Relaxed surfaces of MoCr2O6 (P42/mnm)

Miller indices refer to the conventional cell with roughly a = 4.6 Å, c = 8.8 Å. A slab's termination, or an adsorbate's site, needn't be the most stable one. Unless it was free, the lattice is the bulk crystal's, which may come from another functional.

A (110) slab with H added as an adsorbate (12 Cr, 1 H, 6 Mo and 36 O atoms, net moment 1 μB), relaxed in r2SCAN+U with the first 18 atoms held:
55
Lattice="6.48 0 0 0 8.8518 0 0 0 23.6508" pbc="T T F"
O 6.467 5.853 6.034
O 6.474 0.115 6.11
O 6.476 2.98 6.077
Mo 6.473 4.442 7.106
O 1.984 7.414 7.13
O 4.484 7.411 7.148
Cr 6.472 1.425 7.237
O 1.989 1.458 7.209
O 4.47 1.455 7.19
O 1.981 4.437 7.184
O 4.483 4.435 7.188
Cr 6.472 7.388 7.271
Cr 3.231 2.977 7.368
Cr 3.234 5.906 7.402
Mo 3.231 8.848 7.532
O 6.467 2.945 8.573
O 6.473 5.812 8.571
O 6.471 8.837 8.626
O 3.233 0 9.318
O 3.236 2.924 9.25
O 3.23 5.905 9.29
Cr 6.47 2.951 10.506
Mo 3.231 4.393 10.542
Cr 6.473 5.858 10.472
O 1.27 1.403 10.576
O 5.191 1.402 10.577
Cr 3.231 1.521 10.558
O 1.311 4.406 10.55
O 5.152 4.409 10.553
Cr 3.232 7.331 10.561
O 1.266 7.416 10.559
O 5.2 7.417 10.561
Mo 6.472 8.841 10.555
O 3.228 5.904 11.844
O 3.233 8.847 11.842
O 3.237 2.919 11.875
O 6.474 5.833 12.518
O 6.473 8.826 12.529
O 6.47 3.007 12.628
Mo 3.235 8.839 13.622
Cr 3.231 2.949 13.725
Cr 3.232 5.876 13.71
Mo 6.471 4.537 13.778
Cr 6.475 1.379 13.917
O 1.986 4.414 13.911
O 4.476 4.412 13.911
Cr 6.473 7.459 13.95
O 2.002 1.366 13.975
O 4.458 1.366 13.985
O 2.001 7.444 13.966
O 4.467 7.441 13.959
O 0.004 2.953 15.124
O 6.46 5.761 15.093
O 6.469 8.836 15.122
H 6.436 2.974 16.08

A (110) slab with H added as an adsorbate (12 Cr, 1 H, 6 Mo and 36 O atoms, net moment 1 μB), relaxed in r2SCAN+U with the first 18 atoms held:
55
Lattice="6.48 0 0 0 8.8518 0 0 0 23.6508" pbc="T T F"
O 6.467 5.853 6.034
O 6.474 0.115 6.11
O 6.476 2.98 6.077
Mo 6.473 4.442 7.106
O 1.984 7.414 7.13
O 4.484 7.411 7.148
Cr 6.472 1.425 7.237
O 1.989 1.458 7.209
O 4.47 1.455 7.19
O 1.981 4.437 7.184
O 4.483 4.435 7.188
Cr 6.472 7.388 7.271
Cr 3.231 2.977 7.368
Cr 3.234 5.906 7.402
Mo 3.231 8.848 7.532
O 6.467 2.945 8.573
O 6.473 5.812 8.571
O 6.471 8.837 8.626
O 3.236 2.924 9.25
O 3.232 0.001 9.319
O 3.229 5.904 9.29
Cr 6.469 2.944 10.454
Mo 3.231 4.391 10.542
Cr 6.472 5.85 10.53
O 1.27 1.403 10.565
O 5.19 1.402 10.565
Cr 3.231 1.525 10.56
O 1.31 4.397 10.554
O 5.152 4.399 10.555
Cr 3.232 7.333 10.559
O 1.266 7.417 10.574
O 5.199 7.417 10.575
Mo 6.472 8.836 10.552
O 3.23 0.001 11.841
O 3.228 5.902 11.832
O 3.236 2.917 11.889
O 6.47 2.978 12.521
O 6.472 8.846 12.529
O 6.472 5.807 12.622
Mo 3.229 8.829 13.621
Cr 3.23 2.934 13.747
Cr 3.23 5.861 13.688
Mo 6.47 4.271 13.779
O 1.985 4.401 13.91
O 4.477 4.402 13.915
Cr 6.47 7.435 13.908
O 1.997 1.368 13.985
O 4.461 1.365 13.986
Cr 6.47 1.352 13.954
O 2.004 7.445 13.954
O 4.459 7.444 13.953
O 6.475 3.054 15.098
O 6.473 5.867 15.117
O 6.471 8.819 15.121
H 6.407 5.872 16.073

A (110) slab with H added as an adsorbate (12 Cr, 1 H, 6 Mo and 36 O atoms, net moment 1 μB), relaxed in r2SCAN+U with the first 18 atoms held:
55
Lattice="6.48 0 0 0 8.8518 0 0 0 23.6508" pbc="T T F"
O 6.467 5.853 6.034
O 6.474 0.115 6.11
O 6.476 2.98 6.077
Mo 6.473 4.442 7.106
O 1.984 7.414 7.13
O 4.484 7.411 7.148
Cr 6.472 1.425 7.237
O 1.989 1.458 7.209
O 4.47 1.455 7.19
O 1.981 4.437 7.184
O 4.483 4.435 7.188
Cr 6.472 7.388 7.271
Cr 3.231 2.977 7.368
Cr 3.234 5.906 7.402
Mo 3.231 8.848 7.532
O 6.467 2.945 8.573
O 6.473 5.812 8.571
O 6.471 8.837 8.626
O 3.237 0 9.321
O 3.242 2.921 9.25
O 3.235 5.906 9.291
Cr 6.474 2.954 10.519
Mo 3.234 4.391 10.545
Cr 6.477 5.845 10.54
Mo 6.476 8.838 10.521
O 1.274 1.398 10.567
O 5.192 1.395 10.582
Cr 3.233 1.529 10.552
O 1.323 4.402 10.551
O 5.147 4.404 10.565
Cr 3.234 7.326 10.552
O 1.271 7.421 10.563
O 5.201 7.424 10.579
O 3.225 5.905 11.844
O 3.22 8.85 11.841
O 3.23 2.915 11.888
O 0.015 8.835 12.524
O 0.012 3.001 12.559
O 0.012 5.811 12.555
Mo 3.266 8.832 13.602
Cr 3.237 2.955 13.738
Cr 3.242 5.851 13.701
Cr 0.014 1.452 13.811
Cr 0.014 7.358 13.804
O 4.479 1.365 13.941
O 4.484 7.441 13.91
O 2.017 1.352 13.999
Mo 0.001 4.401 13.986
O 2.015 4.407 13.977
O 4.473 4.404 13.957
O 2.022 7.459 13.989
O 0.008 2.97 15.064
O 0.003 5.842 15.052
O 6.404 8.828 15.133
H 0.6 8.824 15.816

A (110) slab (12 Cr, 6 Mo and 36 O atoms, net moment 2 μB), relaxed in r2SCAN+U with the first 18 atoms held:
54
Lattice="6.48 0 0 0 8.8518 0 0 0 23.6508" pbc="T T F"
O 6.467 5.853 6.034
O 6.474 0.115 6.11
O 6.476 2.98 6.077
Mo 6.473 4.442 7.106
O 1.984 7.414 7.13
O 4.484 7.411 7.148
Cr 6.472 1.425 7.237
O 1.989 1.458 7.209
O 4.47 1.455 7.19
O 1.981 4.437 7.184
O 4.483 4.435 7.188
Cr 6.472 7.388 7.271
Cr 3.231 2.977 7.368
Cr 3.234 5.906 7.402
Mo 3.231 8.848 7.532
O 6.467 2.945 8.573
O 6.473 5.812 8.571
O 6.471 8.837 8.626
O 3.235 2.928 9.25
O 3.231 0.003 9.32
O 3.227 5.908 9.291
Cr 6.466 2.944 10.544
Mo 3.229 4.396 10.545
Cr 6.472 5.842 10.537
Mo 6.471 8.84 10.512
O 1.273 1.395 10.561
O 5.184 1.392 10.561
Cr 3.229 1.532 10.55
O 1.315 4.396 10.568
O 5.144 4.4 10.569
Cr 3.231 7.332 10.554
O 1.264 7.419 10.57
O 5.2 7.42 10.573
O 3.233 0.002 11.839
O 3.226 5.914 11.844
O 3.232 2.924 11.884
O 6.475 0.006 12.503
O 6.463 2.911 12.551
O 6.474 5.801 12.57
Mo 3.241 0.012 13.604
Cr 3.226 2.987 13.732
Cr 3.23 5.891 13.7
Cr 0.005 1.448 13.816
Cr 6.477 7.446 13.83
O 1.999 1.403 13.928
O 4.454 1.402 13.947
O 4.467 4.441 13.946
O 4.471 7.484 13.944
O 1.99 4.444 13.951
Mo 6.468 4.502 14.025
O 2 7.494 13.968
O 6.465 0.134 14.984
O 6.477 3.008 15.011
O 6.463 5.892 15.116
